Relaxed surfaces of Sc6Se5 (C2/m)

Miller indices refer to the conventional cell with roughly a = 6.6 Å, b = 11.4 Å, c = 6.6 Å, beta = 109.5°. A slab's termination, or an adsorbate's site, needn't be the most stable one. Unless it was free, the lattice is the bulk crystal's, which may come from another functional.

A (10-1) slab (24 Sc and 20 Se atoms), relaxed in r2SCAN:
44
Lattice="7.6076 0 0 0 11.411 0 0 0 23.0105" pbc="T T F"
Se 1.897 1.952 7.148
Se 5.69 5.705 7.056
Se 1.897 9.459 7.148
Se 5.723 1.896 7.218
Se 5.723 9.515 7.218
Sc 0.041 0 7.705
Sc 3.825 3.782 7.679
Sc 7.591 3.827 7.659
Sc 3.825 7.629 7.679
Sc 7.591 7.584 7.659
Sc 3.788 0 7.921
Sc 1.913 5.705 9.747
Sc 5.713 5.705 9.82
Sc 1.955 1.906 9.946
Sc 1.955 9.505 9.946
Sc 5.657 1.852 9.968
Sc 5.657 9.559 9.968
Se 0.028 0 10.333
Se 3.84 3.843 10.301
Se 7.582 3.778 10.277
Se 3.84 7.568 10.301
Se 7.582 7.633 10.277
Se 1.924 1.927 12.733
Se 5.666 1.863 12.709
Se 1.87 5.705 12.677
Se 1.924 9.484 12.733
Se 5.666 9.548 12.709
Sc 3.848 3.854 13.043
Sc 3.848 7.557 13.043
Sc 7.55 3.799 13.065
Sc 7.55 7.612 13.065
Sc 3.792 0 13.19
Sc 7.593 0 13.264
Sc 5.718 5.705 15.089
Sc 5.68 1.924 15.332
Sc 1.856 5.705 15.305
Sc 5.68 9.487 15.332
Sc 1.914 1.879 15.352
Sc 1.914 9.532 15.352
Se 3.782 3.81 15.793
Se 3.782 7.601 15.793
Se 0.001 3.753 15.862
Se 0.001 7.658 15.862
Se 3.815 0 15.955

A (10-1) slab with Sc4Se5 beyond the crystal's formula (46 Sc and 40 Se atoms), relaxed in r2SCAN:
86
Lattice="11.411 0 0 0 15.2153 0 0 0 23.0105" pbc="T T F"
Se 5.717 1.922 7.104
Se 1.938 13.352 7.147
Se 1.922 1.889 7.229
Se 9.536 5.644 7.246
Se 1.972 5.715 7.17
Se 5.665 9.623 7.247
Se 9.46 13.336 7.224
Se 9.528 1.861 7.258
Se 1.883 9.506 7.255
Se 9.605 9.557 7.3
Sc 3.838 0.016 7.683
Sc 7.581 0.017 7.695
Sc 3.804 3.806 7.705
Sc 7.694 3.752 7.667
Sc 11.398 7.557 7.68
Sc 3.804 7.673 7.654
Sc 3.709 11.435 7.716
Sc 7.7 11.36 7.691
Sc 0.013 15.189 7.724
Sc 0.024 3.796 7.954
Sc 0.007 11.457 7.98
Sc 5.719 1.876 9.879
Sc 5.696 5.679 9.949
Sc 5.711 13.352 9.926
Sc 1.842 1.95 9.987
Sc 9.57 1.936 10.024
Sc 9.544 5.628 9.969
Sc 1.923 5.658 9.968
Sc 5.728 9.505 9.961
Sc 9.538 9.54 10.011
Sc 1.869 9.588 10.008
Sc 1.913 13.267 9.973
Se 7.626 7.598 10.127
Sc 9.53 13.259 10.053
Se 3.762 0.041 10.294
Se 7.657 0.022 10.302
Se 3.84 3.747 10.307
Se 7.583 3.769 10.268
Se 0.008 7.588 10.281
Se 3.781 7.645 10.257
Se 3.862 11.391 10.31
Se 7.581 11.392 10.29
Se 0.009 15.18 10.326
Se 9.533 1.941 12.742
Se 1.865 1.963 12.703
Se 1.943 5.669 12.717
Se 5.697 5.745 12.684
Se 9.459 5.688 12.709
Se 1.844 9.534 12.701
Se 9.535 9.533 12.72
Se 5.698 13.337 12.73
Se 1.925 13.28 12.753
Se 9.49 13.327 12.884
Sc 3.783 0.052 13.043
Sc 7.572 0.082 13.041
Sc 3.863 3.76 13.023
Sc 7.547 3.774 12.986
Sc 3.793 7.659 13.038
Sc 7.587 7.667 12.958
Sc 3.837 11.338 13.003
Sc 7.579 11.385 12.999
Sc 11.388 11.42 13.049
Sc 0.009 0.031 13.062
Sc 11.397 3.834 13.132
Sc 11.405 7.574 13.084
Sc 5.699 9.468 15.031
Sc 5.681 1.914 15.057
Sc 1.902 1.904 15.305
Sc 9.422 1.958 15.344
Sc 1.868 5.694 15.327
Sc 5.693 5.736 15.286
Sc 9.535 5.693 15.316
Sc 1.997 9.49 15.295
Sc 9.417 9.565 15.32
Sc 5.719 13.368 15.33
Sc 1.902 13.252 15.357
Se 7.512 11.368 15.711
Se 7.581 0.066 15.765
Se 3.784 3.821 15.781
Se 7.589 3.849 15.752
Se 7.656 7.589 15.787
Se 0.04 11.302 15.764
Se 3.822 11.42 15.756
Se 3.733 15.21 15.84
Se 11.4 3.788 15.906
Se 3.767 7.573 15.864

A (10-1) slab with Sc4Se5 beyond the crystal's formula (46 Sc and 40 Se atoms), relaxed in r2SCAN:
86
Lattice="11.411 0 0 0 15.2153 0 0 0 23.0105" pbc="T T F"
Se 5.705 1.982 7.03
Se 1.958 5.702 7.15
Se 9.453 5.702 7.15
Se 1.898 1.913 7.201
Se 9.513 1.913 7.201
Se 5.705 9.514 7.161
Se 2.032 13.382 7.241
Se 9.379 13.382 7.241
Se 1.918 9.449 7.373
Se 9.493 9.449 7.373
Sc 0 0.003 7.645
Sc 3.759 11.37 7.647
Sc 7.652 11.37 7.647
Sc 3.853 0.093 7.662
Sc 7.558 0.093 7.662
Sc 3.779 3.793 7.699
Sc 7.632 3.793 7.699
Sc 0 7.531 7.707
Sc 3.829 7.592 7.679
Sc 7.582 7.592 7.679
Sc 0 3.829 7.929
Sc 5.705 1.928 9.812
Sc 5.705 5.686 9.82
Sc 5.705 13.351 9.89
Sc 1.845 1.965 9.953
Sc 9.566 1.965 9.953
Sc 1.893 5.639 9.954
Sc 9.518 5.639 9.954
Sc 5.705 9.5 9.95
Sc 1.967 13.346 9.981
Sc 9.444 13.346 9.981
Sc 1.922 9.5 10.08
Sc 9.489 9.5 10.08
Se 3.809 11.4 10.234
Se 7.602 11.4 10.234
Se 3.788 0.07 10.284
Se 7.623 0.07 10.284
Se 3.84 3.776 10.321
Se 7.571 3.776 10.321
Se 0 7.613 10.312
Se 3.784 7.602 10.29
Se 7.627 7.602 10.29
Se 0 15.168 10.264
Se 1.865 1.934 12.69
Se 9.546 1.934 12.69
Se 1.917 5.64 12.726
Se 9.494 5.64 12.726
Se 5.705 5.757 12.747
Se 1.921 13.323 12.72
Se 5.705 13.312 12.698
Se 9.49 13.323 12.72
Se 1.896 9.525 12.776
Se 9.515 9.525 12.776
Sc 3.784 11.425 12.931
Sc 7.627 11.425 12.931
Sc 3.739 7.579 13.029
Sc 7.672 7.579 13.029
Sc 3.813 0.071 13.056
Sc 7.598 0.071 13.056
Sc 3.861 3.745 13.057
Sc 7.55 3.745 13.057
Sc 0 7.575 13.12
Sc 0 11.425 13.06
Sc 0 0.024 13.19
Sc 0 3.782 13.198
Sc 5.705 1.881 15.081
Sc 1.926 1.916 15.312
Sc 9.485 1.916 15.312
Sc 1.852 5.617 15.349
Sc 9.559 5.617 15.349
Sc 1.876 13.333 15.332
Sc 9.535 13.333 15.332
Sc 5.705 13.394 15.304
Sc 5.705 5.707 15.365
Sc 1.947 9.555 15.364
Sc 9.464 9.555 15.364
Se 3.788 11.476 15.637
Se 7.623 11.476 15.637
Se 3.808 3.797 15.81
Se 7.603 3.797 15.81
Se 3.674 7.543 15.769
Se 7.737 7.543 15.769
Se 0 11.412 15.849
Se 3.747 0.008 15.861
Se 7.664 0.008 15.861
Se 0 3.728 15.98

A (10-1) slab with Sc6Se beyond the crystal's formula (48 Sc and 36 Se atoms), relaxed in r2SCAN:
84
Lattice="13.7145 0 0 5.2743 12.6597 0 0 0 23.0105" pbc="T T F"
Se 3.719 4.771 7.144
Se 14.302 2.58 7.224
Se 8.956 3.698 7.185
Se 12.204 5.857 7.176
Se 10.004 9.039 7.233
Se 4.756 10.034 7.19
Se 13.179 11.131 7.223
Se 11.129 0.535 7.267
Se 6.886 6.841 7.311
Sc 3.235 2.13 7.715
Sc 6.357 4.174 7.75
Sc 14.783 5.201 7.688
Sc 9.545 6.334 7.736
Sc 4.284 7.411 7.706
Sc 12.628 8.502 7.676
Sc 15.804 10.616 7.69
Sc 10.54 11.682 7.759
Sc 5.284 12.647 7.752
Sc 8.532 1.099 8.005
Sc 11.582 3.169 7.978
Sc 7.376 9.476 7.992
Sc 5.794 1.639 9.889
Sc 3.712 4.746 9.902
Sc 15.354 7.926 9.874
Sc 7.961 12.151 9.939
Sc 11.035 0.593 10.023
Sc 14.204 2.657 9.984
Sc 8.976 3.636 9.977
Sc 12.142 5.791 9.974
Sc 9.956 9.002 10.001
Sc 4.782 9.979 9.991
Sc 13.237 11.213 10.001
Sc 6.905 7.019 10.055
Se 3.134 2.152 10.319
Se 6.349 4.356 10.348
Se 14.813 5.287 10.296
Se 9.482 6.307 10.349
Se 4.259 7.33 10.316
Se 12.645 8.513 10.283
Se 15.854 10.581 10.283
Se 10.622 11.624 10.333
Se 18.974 12.648 10.339
Se 11.036 0.586 12.694
Se 5.812 1.609 12.662
Se 14.196 2.629 12.715
Se 8.946 3.559 12.663
Se 12.16 5.764 12.691
Se 15.309 7.927 12.672
Se 9.947 8.952 12.677
Se 4.715 9.995 12.728
Se 7.924 12.062 12.728
Sc 8.389 0.897 12.955
Sc 3.152 2.125 13.037
Sc 6.319 4.28 13.034
Sc 14.805 5.259 13.026
Sc 4.259 7.323 12.988
Sc 7.332 9.363 13.01
Sc 15.787 10.597 13.019
Sc 10.613 11.574 13.01
Sc 11.582 3.17 13.109
Sc 9.501 6.277 13.121
Sc 12.607 8.425 13.071
Sc 18.929 12.65 13.137
Sc 3.712 4.746 15.033
Sc 6.763 6.817 15.006
Sc 13.192 11.099 15.019
Sc 11.01 0.505 15.305
Sc 5.75 1.581 15.275
Sc 14.226 2.715 15.322
Sc 8.937 3.742 15.261
Sc 12.06 5.785 15.296
Sc 15.284 7.929 15.259
Sc 10.028 8.893 15.252
Sc 4.765 9.959 15.32
Sc 7.941 12.073 15.334
Se 8.408 1.075 15.699
Se 4.166 7.381 15.744
Se 3.09 2.058 15.834
Se 6.339 4.218 15.825
Se 14.707 5.336 15.786
Se 7.39 9.444 15.788
Se 15.813 10.541 15.82
Se 10.564 11.536 15.777
Se 11.575 3.145 15.867
